Relaxed structures from a DFT study of atomic Mo adsorbed on Mo(110) precovered with 6.2 I per nm²

They can include metastable forms and reference structures, such as a clean host or a free molecule. Learned potentials proposed many of the starting structures, and made any amorphous part.

A slab (I7Mo65), relaxed in rev-vdW-DF2 with the first 32 atoms held:
72
Lattice="10.9074 0 0 -3.6358 10.2836 0 0 0 22.5" pbc="T T F"
Mo 0 0 6
Mo 2.727 0 6
Mo 5.454 0 6
Mo 8.181 0 6
Mo -0.909 2.571 6
Mo 1.818 2.571 6
Mo 4.545 2.571 6
Mo 7.272 2.571 6
Mo -1.818 5.142 6
Mo 0.909 5.142 6
Mo 3.636 5.142 6
Mo 6.363 5.142 6
Mo -2.727 7.713 6
Mo 0 7.713 6
Mo 2.727 7.713 6
Mo 5.454 7.713 6
Mo 0.909 1.285 8.226
Mo 3.636 1.285 8.226
Mo 6.363 1.285 8.226
Mo 9.089 1.285 8.226
Mo 0 3.856 8.226
Mo 2.727 3.856 8.226
Mo 5.454 3.856 8.226
Mo 8.181 3.856 8.226
Mo -0.909 6.427 8.226
Mo 1.818 6.427 8.226
Mo 4.545 6.427 8.226
Mo 7.272 6.427 8.226
Mo -1.818 8.998 8.226
Mo 0.909 8.998 8.226
Mo 3.636 8.998 8.226
Mo 6.363 8.998 8.226
Mo 2.741 0.02 10.441
Mo -0.909 2.571 10.427
Mo 6.349 5.122 10.44
Mo 8.206 0.01 10.453
Mo 1.809 2.579 10.468
Mo 4.545 2.571 10.463
Mo 7.281 2.563 10.468
Mo 0.884 5.132 10.453
Mo -1.807 5.151 10.454
Mo 3.621 5.158 10.459
Mo -2.727 7.713 10.454
Mo -0.002 7.699 10.48
Mo 2.727 7.713 10.457
Mo 5.455 7.727 10.48
Mo 1.832 10.267 10.459
Mo 7.26 10.275 10.454
Mo 0.919 1.331 12.62
Mo 3.695 1.252 12.643
Mo 6.338 1.333 12.606
Mo 9.157 1.261 12.606
Mo 2.751 3.809 12.606
Mo 8.17 3.81 12.62
Mo -0.067 3.881 12.607
Mo 5.394 3.889 12.643
Mo 7.257 6.402 12.559
Mo -1.803 9.023 12.558
Mo -0.949 6.438 12.706
Mo 1.811 6.442 12.685
Mo 4.593 6.355 12.698
Mo 3.643 8.983 12.685
Mo 6.402 8.988 12.706
Mo 0.86 9.07 12.698
Mo 2.727 7.713 14.541
I -2.727 7.712 14.865
I 2.353 2.142 14.956
I 6.736 2.999 14.956
I 0.272 5.327 15.014
I 5.185 10.1 15.015
I 4.632 6.089 15.571
I 0.822 9.336 15.571

A slab (I7Mo65), relaxed in rev-vdW-DF2 with the first 32 atoms held:
72
Lattice="10.9074 0 0 -3.6358 10.2836 0 0 0 22.5" pbc="T T F"
Mo 0 0 6
Mo 2.727 0 6
Mo 5.454 0 6
Mo 8.181 0 6
Mo -0.909 2.571 6
Mo 1.818 2.571 6
Mo 4.545 2.571 6
Mo 7.272 2.571 6
Mo -1.818 5.142 6
Mo 0.909 5.142 6
Mo 3.636 5.142 6
Mo 6.363 5.142 6
Mo -2.727 7.713 6
Mo 0 7.713 6
Mo 2.727 7.713 6
Mo 5.454 7.713 6
Mo 0.909 1.285 8.226
Mo 3.636 1.285 8.226
Mo 6.363 1.285 8.226
Mo 9.089 1.285 8.226
Mo 0 3.856 8.226
Mo 2.727 3.856 8.226
Mo 5.454 3.856 8.226
Mo 8.181 3.856 8.226
Mo -0.909 6.427 8.226
Mo 1.818 6.427 8.226
Mo 4.545 6.427 8.226
Mo 7.272 6.427 8.226
Mo -1.818 8.998 8.226
Mo 0.909 8.998 8.226
Mo 3.636 8.998 8.226
Mo 6.363 8.998 8.226
Mo 2.741 0.02 10.44
Mo -0.909 2.571 10.427
Mo 6.349 5.122 10.44
Mo 8.206 0.01 10.452
Mo 1.809 2.579 10.468
Mo 4.545 2.571 10.463
Mo 7.281 2.563 10.468
Mo 0.884 5.132 10.453
Mo -1.807 5.151 10.454
Mo 3.621 5.158 10.46
Mo -2.727 7.713 10.454
Mo -0.002 7.699 10.481
Mo 2.727 7.713 10.458
Mo 5.455 7.727 10.48
Mo 1.832 10.267 10.459
Mo 7.261 10.275 10.454
Mo 0.92 1.331 12.62
Mo 3.695 1.252 12.643
Mo 6.338 1.333 12.607
Mo 9.157 1.26 12.606
Mo 2.751 3.807 12.606
Mo 8.169 3.811 12.619
Mo -0.067 3.881 12.606
Mo 5.394 3.889 12.643
Mo 7.257 6.402 12.558
Mo -1.803 9.023 12.558
Mo -0.95 6.437 12.706
Mo 1.811 6.443 12.687
Mo 4.593 6.355 12.698
Mo 3.643 8.985 12.684
Mo 6.402 8.987 12.706
Mo 0.86 9.07 12.699
Mo 2.727 7.711 14.541
I -2.727 7.713 14.865
I 2.354 2.141 14.956
I 6.737 2.999 14.956
I 0.27 5.325 15.014
I 5.181 10.098 15.014
I 4.632 6.088 15.571
I 0.822 9.333 15.572

A slab (I7Mo65), relaxed in rev-vdW-DF2 with the first 32 atoms held:
72
Lattice="10.9074 0 0 -3.6358 10.2836 0 0 0 22.5" pbc="T T F"
Mo 0 0 6
Mo 2.727 0 6
Mo 5.454 0 6
Mo 8.181 0 6
Mo -0.909 2.571 6
Mo 1.818 2.571 6
Mo 4.545 2.571 6
Mo 7.272 2.571 6
Mo -1.818 5.142 6
Mo 0.909 5.142 6
Mo 3.636 5.142 6
Mo 6.363 5.142 6
Mo -2.727 7.713 6
Mo 0 7.713 6
Mo 2.727 7.713 6
Mo 5.454 7.713 6
Mo 0.909 1.285 8.226
Mo 3.636 1.285 8.226
Mo 6.363 1.285 8.226
Mo 9.089 1.285 8.226
Mo 0 3.856 8.226
Mo 2.727 3.856 8.226
Mo 5.454 3.856 8.226
Mo 8.181 3.856 8.226
Mo -0.909 6.427 8.226
Mo 1.818 6.427 8.226
Mo 4.545 6.427 8.226
Mo 7.272 6.427 8.226
Mo -1.818 8.998 8.226
Mo 0.909 8.998 8.226
Mo 3.636 8.998 8.226
Mo 6.363 8.998 8.226
Mo 4.53 2.551 10.44
Mo 0.909 5.142 10.427
Mo -2.713 7.732 10.44
Mo 2.727 0 10.463
Mo 8.181 0 10.458
Mo 10.887 0.008 10.459
Mo -0.908 2.598 10.452
Mo 1.807 2.577 10.468
Mo 7.284 2.577 10.48
Mo 6.362 5.142 10.454
Mo 9.084 5.128 10.454
Mo 3.64 5.155 10.454
Mo 0.011 7.707 10.468
Mo 2.726 7.686 10.453
Mo 5.441 7.706 10.48
Mo 1.838 10.275 10.459
Mo 3.686 1.24 12.643
Mo 0.962 1.278 12.606
Mo 2.687 3.83 12.62
Mo 5.435 3.833 12.558
Mo -0.046 3.912 12.607
Mo 1.863 6.371 12.606
Mo 7.29 6.449 12.559
Mo -0.87 6.453 12.619
Mo -1.869 9.043 12.643
Mo 0.855 9.005 12.606
Mo 6.278 1.307 12.698
Mo 9.073 1.287 12.685
Mo 8.157 3.891 12.706
Mo 4.567 6.393 12.706
Mo 3.652 8.996 12.686
Mo 6.447 8.976 12.698
Mo 8.182 0.002 14.541
I 6.36 5.142 14.865
I 2.399 2.208 14.956
I 9.611 3.114 15.016
I 3.112 7.174 15.013
I -0.584 8.074 14.956
I 6.015 1.254 15.571
I 6.709 9.027 15.572

A slab (I7Mo65), relaxed in rev-vdW-DF2 with the first 32 atoms held:
72
Lattice="10.9074 0 0 -3.6358 10.2836 0 0 0 22.5" pbc="T T F"
Mo 0 0 6
Mo 2.727 0 6
Mo 5.454 0 6
Mo 8.181 0 6
Mo -0.909 2.571 6
Mo 1.818 2.571 6
Mo 4.545 2.571 6
Mo 7.272 2.571 6
Mo -1.818 5.142 6
Mo 0.909 5.142 6
Mo 3.636 5.142 6
Mo 6.363 5.142 6
Mo -2.727 7.713 6
Mo 0 7.713 6
Mo 2.727 7.713 6
Mo 5.454 7.713 6
Mo 0.909 1.285 8.226
Mo 3.636 1.285 8.226
Mo 6.363 1.285 8.226
Mo 9.089 1.285 8.226
Mo 0 3.856 8.226
Mo 2.727 3.856 8.226
Mo 5.454 3.856 8.226
Mo 8.181 3.856 8.226
Mo -0.909 6.427 8.226
Mo 1.818 6.427 8.226
Mo 4.545 6.427 8.226
Mo 7.272 6.427 8.226
Mo -1.818 8.998 8.226
Mo 0.909 8.998 8.226
Mo 3.636 8.998 8.226
Mo 6.363 8.998 8.226
Mo 8.199 0.005 10.433
Mo 7.275 2.567 10.448
Mo 6.347 5.128 10.44
Mo -1.806 5.155 10.448
Mo 1.828 10.27 10.441
Mo 2.73 0.021 10.457
Mo -0.901 2.555 10.453
Mo 1.82 2.574 10.472
Mo 4.546 2.577 10.464
Mo 0.887 5.134 10.457
Mo 3.628 5.155 10.461
Mo -2.726 7.712 10.462
Mo -0.001 7.701 10.488
Mo 2.728 7.711 10.454
Mo 5.457 7.716 10.46
Mo 7.27 10.28 10.484
Mo 3.704 1.24 12.614
Mo 6.374 1.308 12.61
Mo 9.074 1.311 12.575
Mo 2.749 3.832 12.612
Mo 8.165 3.841 12.603
Mo -0.037 3.875 12.58
Mo 5.415 3.881 12.636
Mo 7.269 6.431 12.574
Mo -1.791 8.997 12.589
Mo 3.653 8.995 12.642
Mo 0.927 1.287 12.747
Mo -0.922 6.431 12.725
Mo 4.611 6.373 12.688
Mo 1.848 6.463 12.684
Mo 6.381 9.028 12.689
Mo 0.876 9.063 12.714
Mo 2.84 7.784 14.527
I 6.811 2.889 14.943
I -2.554 7.548 14.897
I 10.072 0.511 15.025
I 2.654 2.251 14.976
I 0.368 5.246 14.992
I 4.749 6.158 15.549
I 0.897 9.307 15.606

A slab (I7Mo65), relaxed in rev-vdW-DF2 with the first 32 atoms held:
72
Lattice="10.9074 0 0 -3.6358 10.2836 0 0 0 22.5" pbc="T T F"
Mo 0 0 6
Mo 2.727 0 6
Mo 5.454 0 6
Mo 8.181 0 6
Mo -0.909 2.571 6
Mo 1.818 2.571 6
Mo 4.545 2.571 6
Mo 7.272 2.571 6
Mo -1.818 5.142 6
Mo 0.909 5.142 6
Mo 3.636 5.142 6
Mo 6.363 5.142 6
Mo -2.727 7.713 6
Mo 0 7.713 6
Mo 2.727 7.713 6
Mo 5.454 7.713 6
Mo 0.909 1.285 8.226
Mo 3.636 1.285 8.226
Mo 6.363 1.285 8.226
Mo 9.089 1.285 8.226
Mo 0 3.856 8.226
Mo 2.727 3.856 8.226
Mo 5.454 3.856 8.226
Mo 8.181 3.856 8.226
Mo -0.909 6.427 8.226
Mo 1.818 6.427 8.226
Mo 4.545 6.427 8.226
Mo 7.272 6.427 8.226
Mo -1.818 8.998 8.226
Mo 0.909 8.998 8.226
Mo 3.636 8.998 8.226
Mo 6.363 8.998 8.226
Mo -0.008 0.021 10.449
Mo 4.56 2.588 10.442
Mo 0.901 5.136 10.449
Mo 3.628 5.113 10.448
Mo -1.807 5.162 10.424
Mo 5.471 7.702 10.439
Mo 8.168 7.72 10.432
Mo 2.733 0.001 10.454
Mo 8.193 0.002 10.479
Mo 1.816 2.57 10.498
Mo 7.279 2.568 10.459
Mo 9.996 2.56 10.464
Mo 6.348 5.128 10.484
Mo 0.011 7.715 10.465
Mo 2.723 7.718 10.484
Mo 1.813 10.256 10.451
Mo -1.788 9.012 12.538
Mo 0.901 1.333 12.642
Mo 3.687 1.272 12.577
Mo 6.349 1.265 12.571
Mo 2.752 3.833 12.648
Mo 8.217 3.83 12.563
Mo -0.076 3.913 12.608
Mo 4.547 6.399 12.608
Mo 1.765 6.463 12.61
Mo 6.382 9.015 12.642
Mo 9.095 1.239 12.739
Mo 5.456 3.827 12.716
Mo -0.896 6.403 12.656
Mo 7.356 6.431 12.682
Mo 3.634 8.914 12.654
Mo 0.894 9.023 12.743
Mo 5.895 7.336 14.509
I 7.353 2.506 14.886
I -0.754 10.2 14.899
I 1.044 3.24 15.005
I 2.203 7.988 15.021
I 4.511 4.946 15.208
I -2.272 6.449 15.274
I 6.132 10.005 15.346

A slab (I7Mo64), relaxed in rev-vdW-DF2 with the first 32 atoms held:
71
Lattice="10.9074 0 0 -3.6358 10.2836 0 0 0 22.5" pbc="T T F"
Mo 0 0 6
Mo 2.727 0 6
Mo 5.454 0 6
Mo 8.181 0 6
Mo -0.909 2.571 6
Mo 1.818 2.571 6
Mo 4.545 2.571 6
Mo 7.272 2.571 6
Mo -1.818 5.142 6
Mo 0.909 5.142 6
Mo 3.636 5.142 6
Mo 6.363 5.142 6
Mo -2.727 7.713 6
Mo 0 7.713 6
Mo 2.727 7.713 6
Mo 5.454 7.713 6
Mo 0.909 1.285 8.226
Mo 3.636 1.285 8.226
Mo 6.363 1.285 8.226
Mo 9.089 1.285 8.226
Mo 0 3.856 8.226
Mo 2.727 3.856 8.226
Mo 5.454 3.856 8.226
Mo 8.181 3.856 8.226
Mo -0.909 6.427 8.226
Mo 1.818 6.427 8.226
Mo 4.545 6.427 8.226
Mo 7.272 6.427 8.226
Mo -1.818 8.998 8.226
Mo 0.909 8.998 8.226
Mo 3.636 8.998 8.226
Mo 6.363 8.998 8.226
Mo 2.723 0.018 10.442
Mo 10.003 2.553 10.442
Mo 3.63 5.149 10.433
Mo 5.46 7.706 10.432
Mo 8.172 -0.001 10.48
Mo 1.823 2.573 10.482
Mo 4.553 2.573 10.48
Mo 7.27 2.581 10.451
Mo 0.904 5.145 10.466
Mo 6.337 5.144 10.453
Mo -1.807 5.155 10.454
Mo -2.722 7.71 10.466
Mo -0.011 7.701 10.455
Mo 2.753 7.712 10.453
Mo 1.82 10.275 10.451
Mo 7.267 10.282 10.481
Mo 3.662 1.237 12.594
Mo 9.063 1.332 12.594
Mo 8.201 3.827 12.606
Mo -0.055 3.875 12.591
Mo 5.372 3.902 12.594
Mo 1.829 6.379 12.555
Mo 7.264 6.475 12.557
Mo -1.76 8.98 12.591
Mo 0.89 9.03 12.609
Mo 3.717 8.952 12.595
Mo 0.91 1.285 12.738
Mo 6.363 1.287 12.732
Mo 2.725 3.813 12.664
Mo -0.908 6.428 12.739
Mo 4.545 6.428 12.73
Mo 6.364 9.042 12.662
I 6.765 3.164 14.93
I 0.629 5.344 14.924
I -2.443 7.51 14.925
I 2.328 9.689 14.932
I 10.053 0.47 15.014
I 2.678 2.101 15.016
I 4.544 6.419 15.431
